Relaxed crystal structures

AgMg2GaSe4 (I-42m), relaxed in r2SCAN:
{"group": "I-42m", "cell": {"a": 6.009, "c": 11.335}, "sites": [["Ag", "2a", 0, 0, 0], ["Mg", "4d", 0, 0.5, 0.25], ["Ga", "2b", 0, 0, 0.5], ["Se", "8i", 0.2317, 0.2317, 0.3768]]}

Mg2Ga2Se2S3 (P-3m1), relaxed in r2SCAN:
{"group": "P-3m1", "cell": {"a": 3.793, "c": 15.831}, "sites": [["Mg", "2d", "1/3", "2/3", 0.0948], ["Ga", "2d", "1/3", "2/3", 0.6844], ["Se", "2d", "1/3", "2/3", 0.3862], ["S", "1a", 0, 0, 0], ["S", "2d", "1/3", "2/3", 0.8225]]}

Mg2Ga2Se2S3 (P1), relaxed in r2SCAN:
{"group": "P1", "cell": {"a": 6.833, "b": 6.711, "c": 5.557, "alpha": 66.15, "beta": 65.95, "gamma": 81.28}, "sites": [["Mg", "1a", 0.8, 0.6, 0.8], ["Mg", "1a", 0.6104, 0.1912, 0.615], ["Ga", "1a", 0.4014, 0.8031, 0.4392], ["Ga", "1a", 0.1908, 0.397, 0.2383], ["S", "1a", 0.486, 0.5093, 0.2767], ["Se", "1a", 0.2827, 0.0904, 0.0948], ["Se", "1a", 0.1033, 0.711, 0.8892], ["S", "1a", 0.9152, 0.2907, 0.662], ["S", "1a", 0.6993, 0.8967, 0.4449]]}
